Relaxed crystal structures

Ba3GaO5 (I4/mcm), relaxed in r2SCAN:
{"group": "I4/mcm", "cell": {"a": 7.234, "c": 11.853}, "sites": [["Ba", "4a", 0, 0, 0.25], ["Ba", "8h", 0.1745, 0.6745, 0], ["Ga", "4b", 0, 0.5, 0.25], ["O", "4c", 0, 0, 0], ["O", "16l", 0.1401, 0.6401, 0.3492]]}
